Relaxed structures from a DFT study of iPr-dad adsorbed on Ni(111)

They can include metastable forms and reference structures, such as a clean host or a free molecule. Learned potentials proposed many of the starting structures, and made any amorphous part.

A slab (C8H16N2Ni100, net moment 63.4 μB), relaxed in rev-vdW-DF2 with the first 50 atoms held:
126
Lattice="12.3637 0 0 -6.1818 10.7072 0 0 0 25" pbc="T T F"
Ni 0 0 6
Ni 2.473 0 6
Ni 4.946 0 6
Ni 7.418 0 6
Ni 9.891 0 6
Ni -1.236 2.141 6
Ni 1.236 2.141 6
Ni 3.709 2.141 6
Ni 6.182 2.141 6
Ni 8.655 2.141 6
Ni -2.473 4.283 6
Ni 0 4.283 6
Ni 2.473 4.283 6
Ni 4.946 4.283 6
Ni 7.418 4.283 6
Ni -3.709 6.424 6
Ni -1.236 6.424 6
Ni 1.236 6.424 6
Ni 3.709 6.424 6
Ni 6.182 6.424 6
Ni -4.946 8.566 6
Ni -2.473 8.566 6
Ni 0 8.566 6
Ni 2.473 8.566 6
Ni 4.946 8.566 6
Ni 0 1.428 8.019
Ni 2.473 1.428 8.019
Ni 4.946 1.428 8.019
Ni 7.418 1.428 8.019
Ni 9.891 1.428 8.019
Ni -1.236 3.569 8.019
Ni 1.236 3.569 8.019
Ni 3.709 3.569 8.019
Ni 6.182 3.569 8.019
Ni 8.655 3.569 8.019
Ni -2.473 5.71 8.019
Ni 0 5.71 8.019
Ni 2.473 5.71 8.019
Ni 4.946 5.71 8.019
Ni 7.418 5.71 8.019
Ni -3.709 7.852 8.019
Ni -1.236 7.852 8.019
Ni 1.236 7.852 8.019
Ni 3.709 7.852 8.019
Ni 6.182 7.852 8.019
Ni -4.946 9.993 8.019
Ni -2.473 9.993 8.019
Ni 0 9.993 8.019
Ni 2.473 9.993 8.019
Ni 4.946 9.993 8.019
Ni 3.708 0.713 10.02
Ni 6.185 0.715 10.032
Ni 8.66 0.712 10.03
Ni 11.131 0.706 10.024
Ni 0 2.852 10.035
Ni 2.468 2.866 10.037
Ni 4.949 2.862 10.022
Ni 7.421 2.859 10.03
Ni 9.893 2.855 10.026
Ni -1.24 4.998 10.035
Ni 6.178 5.003 10.025
Ni 8.651 5.003 10.024
Ni 0.007 7.128 10.037
Ni 4.94 7.135 10.033
Ni 7.424 7.142 10.031
Ni -3.708 9.279 10.025
Ni -1.237 9.277 10.02
Ni 1.245 9.278 10.022
Ni 3.714 9.271 10.025
Ni 6.189 9.282 10.032
Ni 1.238 0.741 10.063
Ni 1.221 4.988 10.069
Ni 3.687 4.991 10.059
Ni -2.449 7.125 10.064
Ni 2.457 7.121 10.059
Ni 0.007 0.002 12.03
Ni 4.949 0.005 12.026
Ni 7.423 0.01 12.03
Ni 3.763 2.115 11.989
Ni 6.192 2.144 12.03
Ni 8.637 2.134 12.032
Ni 11.074 2.075 12.009
Ni 4.969 4.296 12.02
Ni 7.398 4.289 12.032
Ni 9.805 4.272 12.008
Ni -3.706 6.433 12.029
Ni 3.73 6.44 12.031
Ni 6.193 6.435 12.032
Ni -4.941 8.571 12.032
Ni -2.478 8.579 12.021
Ni 0.002 8.629 11.991
Ni 2.494 8.585 12.021
Ni 4.958 8.574 12.033
Ni -3.703 10.7 12.021
Ni 3.702 10.691 12.032
Ni 1.274 2.166 12.135
Ni -0.169 4.189 12.08
Ni 2.519 4.297 12.119
Ni -1.197 6.445 12.132
Ni 1.27 6.461 12.12
N 1.777 3.404 13.633
N 0.127 6.267 13.638
C 0.45 3.713 13.966
C -0.269 4.965 13.969
H 3.507 2.384 14.168
H 0.089 8.277 14.162
H -0.089 2.939 14.531
H -1.208 4.886 14.536
C 2.629 2.798 14.71
C 0.019 7.311 14.709
H 1.552 0.904 14.752
H -2.16 7.3 14.754
H 3.621 4.695 15.08
H 2.16 7.245 15.077
C 1.955 1.65 15.456
C -1.311 7.293 15.456
C 3.127 3.893 15.648
C 1.219 7.215 15.646
H 2.701 1.151 16.091
H 1.143 2 16.112
H -1.402 6.421 16.122
H -1.379 8.194 16.083
H 2.292 4.327 16.218
H 1.185 6.279 16.224
H 3.848 3.471 16.364
H 1.207 8.057 16.354

A slab (C8H16N2Ni100, net moment 63.4 μB), relaxed in rev-vdW-DF2 with the first 50 atoms held:
126
Lattice="12.3637 0 0 -6.1818 10.7072 0 0 0 25" pbc="T T F"
Ni 0 0 6
Ni 2.473 0 6
Ni 4.946 0 6
Ni 7.418 0 6
Ni 9.891 0 6
Ni -1.236 2.141 6
Ni 1.236 2.141 6
Ni 3.709 2.141 6
Ni 6.182 2.141 6
Ni 8.655 2.141 6
Ni -2.473 4.283 6
Ni 0 4.283 6
Ni 2.473 4.283 6
Ni 4.946 4.283 6
Ni 7.418 4.283 6
Ni -3.709 6.424 6
Ni -1.236 6.424 6
Ni 1.236 6.424 6
Ni 3.709 6.424 6
Ni 6.182 6.424 6
Ni -4.946 8.566 6
Ni -2.473 8.566 6
Ni 0 8.566 6
Ni 2.473 8.566 6
Ni 4.946 8.566 6
Ni 0 1.428 8.019
Ni 2.473 1.428 8.019
Ni 4.946 1.428 8.019
Ni 7.418 1.428 8.019
Ni 9.891 1.428 8.019
Ni -1.236 3.569 8.019
Ni 1.236 3.569 8.019
Ni 3.709 3.569 8.019
Ni 6.182 3.569 8.019
Ni 8.655 3.569 8.019
Ni -2.473 5.71 8.019
Ni 0 5.71 8.019
Ni 2.473 5.71 8.019
Ni 4.946 5.71 8.019
Ni 7.418 5.71 8.019
Ni -3.709 7.852 8.019
Ni -1.236 7.852 8.019
Ni 1.236 7.852 8.019
Ni 3.709 7.852 8.019
Ni 6.182 7.852 8.019
Ni -4.946 9.993 8.019
Ni -2.473 9.993 8.019
Ni 0 9.993 8.019
Ni 2.473 9.993 8.019
Ni 4.946 9.993 8.019
Ni 1.237 0.714 10.025
Ni 3.708 0.711 10.02
Ni 6.19 0.712 10.022
Ni 8.659 0.705 10.026
Ni 11.134 0.716 10.031
Ni 9.895 2.847 10.024
Ni 2.471 2.854 10.02
Ni 4.948 2.856 10.032
Ni 7.423 2.854 10.03
Ni -1.236 4.993 10.035
Ni 1.232 5.007 10.038
Ni 3.712 5.003 10.022
Ni 6.184 5 10.03
Ni 8.657 4.997 10.026
Ni -2.477 7.14 10.034
Ni 4.941 7.144 10.025
Ni 7.414 7.144 10.024
Ni -1.23 9.269 10.038
Ni 3.703 9.276 10.033
Ni 6.187 9.283 10.031
Ni 0.001 2.882 10.063
Ni -0.016 7.129 10.069
Ni 2.45 7.132 10.06
Ni -3.686 9.267 10.064
Ni 1.22 9.262 10.06
Ni 0.004 0.005 12.032
Ni 2.467 0.014 12.021
Ni 7.438 0.019 12.021
Ni 9.903 0.007 12.033
Ni 4.948 0.063 11.991
Ni -1.23 2.144 12.03
Ni 1.242 2.134 12.021
Ni 3.713 2.146 12.026
Ni 8.647 2.125 12.032
Ni 6.186 2.152 12.03
Ni 9.837 4.217 12.009
Ni 2.526 4.256 11.989
Ni 4.955 4.286 12.03
Ni 7.401 4.275 12.031
Ni 3.732 6.437 12.02
Ni 6.161 6.43 12.031
Ni 8.568 6.413 12.008
Ni -4.943 8.574 12.029
Ni 2.493 8.581 12.032
Ni 4.955 8.576 12.032
Ni 0.037 4.307 12.135
Ni -1.406 6.33 12.078
Ni 1.282 6.437 12.123
Ni -2.434 8.588 12.132
Ni 0.033 8.602 12.121
N 0.536 5.543 13.636
N -1.111 8.409 13.638
C -0.792 5.854 13.964
C -1.51 7.107 13.967
H 2.264 4.524 14.181
H -1.145 10.419 14.169
H -1.333 5.081 14.528
H -2.449 7.028 14.534
H 0.306 3.039 14.746
C 1.381 4.935 14.717
C -1.219 9.451 14.712
H -3.398 9.447 14.752
H 2.365 6.834 15.103
H 0.92 9.38 15.086
C 0.702 3.784 15.455
C -2.55 9.433 15.457
C 1.869 6.027 15.663
C -0.022 9.348 15.653
H 1.444 3.285 16.095
H -0.115 4.131 16.105
H -2.647 8.557 16.117
H -2.618 10.331 16.088
H 1.028 6.455 16.23
H -0.059 8.41 16.227
H 2.586 5.604 16.383
H -0.034 10.187 16.365

A slab (C8H16N2Ni100, net moment 63.1 μB), relaxed in rev-vdW-DF2 with the first 50 atoms held:
126
Lattice="12.3637 0 0 -6.1818 10.7072 0 0 0 25" pbc="T T F"
Ni 0 0 6
Ni 2.473 0 6
Ni 4.946 0 6
Ni 7.418 0 6
Ni 9.891 0 6
Ni -1.236 2.141 6
Ni 1.236 2.141 6
Ni 3.709 2.141 6
Ni 6.182 2.141 6
Ni 8.655 2.141 6
Ni -2.473 4.283 6
Ni 0 4.283 6
Ni 2.473 4.283 6
Ni 4.946 4.283 6
Ni 7.418 4.283 6
Ni -3.709 6.424 6
Ni -1.236 6.424 6
Ni 1.236 6.424 6
Ni 3.709 6.424 6
Ni 6.182 6.424 6
Ni -4.946 8.566 6
Ni -2.473 8.566 6
Ni 0 8.566 6
Ni 2.473 8.566 6
Ni 4.946 8.566 6
Ni 0 1.428 8.019
Ni 2.473 1.428 8.019
Ni 4.946 1.428 8.019
Ni 7.418 1.428 8.019
Ni 9.891 1.428 8.019
Ni -1.236 3.569 8.019
Ni 1.236 3.569 8.019
Ni 3.709 3.569 8.019
Ni 6.182 3.569 8.019
Ni 8.655 3.569 8.019
Ni -2.473 5.71 8.019
Ni 0 5.71 8.019
Ni 2.473 5.71 8.019
Ni 4.946 5.71 8.019
Ni 7.418 5.71 8.019
Ni -3.709 7.852 8.019
Ni -1.236 7.852 8.019
Ni 1.236 7.852 8.019
Ni 3.709 7.852 8.019
Ni 6.182 7.852 8.019
Ni -4.946 9.993 8.019
Ni -2.473 9.993 8.019
Ni 0 9.993 8.019
Ni 2.473 9.993 8.019
Ni 4.946 9.993 8.019
Ni 1.231 0.709 10.048
Ni 3.714 0.714 10.025
Ni 6.187 0.715 10.027
Ni 11.134 0.7 10.013
Ni 0.012 2.857 10.005
Ni 4.944 2.859 10.027
Ni 7.422 2.853 10.039
Ni 9.881 2.865 10.003
Ni 1.231 4.994 10.034
Ni 3.704 4.996 10.029
Ni 6.178 5.002 10.023
Ni -2.472 7.131 10.033
Ni -0.004 7.13 10.038
Ni 2.471 7.138 10.032
Ni 4.945 7.147 10.034
Ni 7.417 7.138 10.033
Ni -3.708 9.272 10.027
Ni -1.233 9.276 10.034
Ni 1.24 9.281 10.034
Ni 3.71 9.283 10.037
Ni 8.66 0.732 10.053
Ni 2.458 2.845 10.057
Ni -1.258 4.98 10.069
Ni 8.664 4.991 10.056
Ni 6.185 9.303 10.081
Ni -1.233 2.137 11.92
Ni 3.727 2.14 12.024
Ni 6.166 2.137 12.023
Ni 0.022 4.302 12.019
Ni 2.479 4.284 12.027
Ni 4.931 4.288 12.029
Ni 7.358 4.315 12.003
Ni -3.713 6.435 12.036
Ni -1.242 6.418 12.042
Ni 1.238 6.426 12.035
Ni 3.704 6.426 12.033
Ni 6.169 6.433 12.032
Ni -4.935 8.55 12.038
Ni -2.459 8.552 12.035
Ni 0.004 8.559 12.037
Ni 2.469 8.559 12.036
Ni 4.947 8.565 12.045
Ni -3.648 10.667 12.003
Ni -1.222 10.699 12.033
Ni 1.227 10.703 12.025
Ni 3.702 10.672 12.018
Ni 1.278 2.104 12.115
Ni 8.628 2.168 12.105
Ni 9.867 4.282 12.195
Ni -6.146 10.692 12.206
N 0.433 1.258 13.659
N 9.438 3.026 13.655
C 10.4 1.99 13.77
C -0.533 2.289 13.777
H 10.089 1.036 14.231
H -0.225 3.243 14.239
H 7.803 4.019 14.447
H 2.067 0.269 14.461
H 7.404 1.561 14.773
H 2.458 2.728 14.789
C 8.609 3.373 14.845
C 1.258 0.912 14.855
H -2.489 5.076 15.321
H 6.176 9.913 15.325
C 1.887 2.134 15.52
C 7.973 2.153 15.507
C 0.408 0.094 15.826
C 9.455 4.19 15.821
H 8.727 1.502 15.978
H 1.13 2.782 15.989
H 11.937 0.697 16.219
H 10.286 3.584 16.219
H 2.576 1.805 16.311
H 7.282 2.483 16.295
H 8.84 4.522 16.67
H -5.163 10.472 16.68

A slab (C8H16N2Ni100, net moment 63.6 μB), relaxed in rev-vdW-DF2 with the first 50 atoms held:
126
Lattice="12.3637 0 0 -6.1818 10.7072 0 0 0 25" pbc="T T F"
Ni 0 0 6
Ni 2.473 0 6
Ni 4.946 0 6
Ni 7.418 0 6
Ni 9.891 0 6
Ni -1.236 2.141 6
Ni 1.236 2.141 6
Ni 3.709 2.141 6
Ni 6.182 2.141 6
Ni 8.655 2.141 6
Ni -2.473 4.283 6
Ni 0 4.283 6
Ni 2.473 4.283 6
Ni 4.946 4.283 6
Ni 7.418 4.283 6
Ni -3.709 6.424 6
Ni -1.236 6.424 6
Ni 1.236 6.424 6
Ni 3.709 6.424 6
Ni 6.182 6.424 6
Ni -4.946 8.566 6
Ni -2.473 8.566 6
Ni 0 8.566 6
Ni 2.473 8.566 6
Ni 4.946 8.566 6
Ni 0 1.428 8.019
Ni 2.473 1.428 8.019
Ni 4.946 1.428 8.019
Ni 7.418 1.428 8.019
Ni 9.891 1.428 8.019
Ni -1.236 3.569 8.019
Ni 1.236 3.569 8.019
Ni 3.709 3.569 8.019
Ni 6.182 3.569 8.019
Ni 8.655 3.569 8.019
Ni -2.473 5.71 8.019
Ni 0 5.71 8.019
Ni 2.473 5.71 8.019
Ni 4.946 5.71 8.019
Ni 7.418 5.71 8.019
Ni -3.709 7.852 8.019
Ni -1.236 7.852 8.019
Ni 1.236 7.852 8.019
Ni 3.709 7.852 8.019
Ni 6.182 7.852 8.019
Ni -4.946 9.993 8.019
Ni -2.473 9.993 8.019
Ni 0 9.993 8.019
Ni 2.473 9.993 8.019
Ni 4.946 9.993 8.019
Ni 1.245 0.708 10.034
Ni 6.175 0.704 10.038
Ni 11.125 0.719 10.03
Ni 2.47 2.846 10.026
Ni -0.005 2.857 10.031
Ni 4.938 2.853 10.021
Ni 7.42 2.852 10.021
Ni 9.891 2.858 10.029
Ni 1.233 4.988 10.024
Ni 3.704 4.996 10.03
Ni 6.18 4.996 10.029
Ni 8.656 4.997 10.022
Ni -0.005 7.128 10.03
Ni 2.468 7.14 10.025
Ni 4.942 7.143 10.027
Ni 7.417 7.144 10.018
Ni 1.244 9.288 10.022
Ni 3.716 9.288 10.022
Ni 6.19 9.285 10.025
Ni 3.726 0.696 10.059
Ni 8.633 0.703 10.064
Ni -1.237 5.024 10.069
Ni -2.467 7.15 10.053
Ni -3.679 9.271 10.067
Ni -1.223 9.268 10.07
Ni 2.454 0.01 12.033
Ni 9.887 0.011 12.028
Ni 12.351 0.011 12.031
Ni 1.221 2.147 12.032
Ni 11.118 2.147 12.033
Ni 3.687 2.157 12.02
Ni 6.173 2.204 11.992
Ni 8.654 2.157 12.027
Ni -0.012 4.282 12.03
Ni 2.473 4.266 12.03
Ni 4.933 4.292 12.029
Ni 7.405 4.285 12.024
Ni 9.876 4.276 12.029
Ni 1.275 6.358 12.006
Ni 3.716 6.418 12.029
Ni 6.16 6.424 12.016
Ni 8.595 6.395 11.994
Ni 0.163 8.475 12.034
Ni 2.554 8.562 12.002
Ni 4.96 8.572 12.028
Ni 7.392 8.579 12.013
Ni 4.912 0.025 12.119
Ni 7.379 0.039 12.135
Ni -1.298 6.443 12.168
Ni -2.514 8.565 12.173
N -0.118 10.54 13.63
N -1.73 7.69 13.711
C -0.361 7.973 13.89
C 0.338 9.243 13.908
H 8.041 6.629 14.208
H 5.931 1.804 14.266
H 0.21 7.206 14.437
H 1.291 9.179 14.454
H -2.367 5.069 14.625
H -4.204 8.352 14.682
C 6.086 0.82 14.755
H 8.256 0.996 14.803
C -3.883 7.332 14.946
C -2.372 7.208 14.984
H 3.957 0.569 15.11
H -0.858 5.654 15.368
C -1.95 5.785 15.353
C 7.415 0.865 15.503
C 4.899 0.549 15.677
H -1.997 7.902 15.761
H 8.058 7.068 15.928
H 1.405 10.664 16.101
H 7.409 1.72 16.195
H -1.182 10.27 16.159
H -2.334 5.529 16.352
H 4.852 1.313 16.468
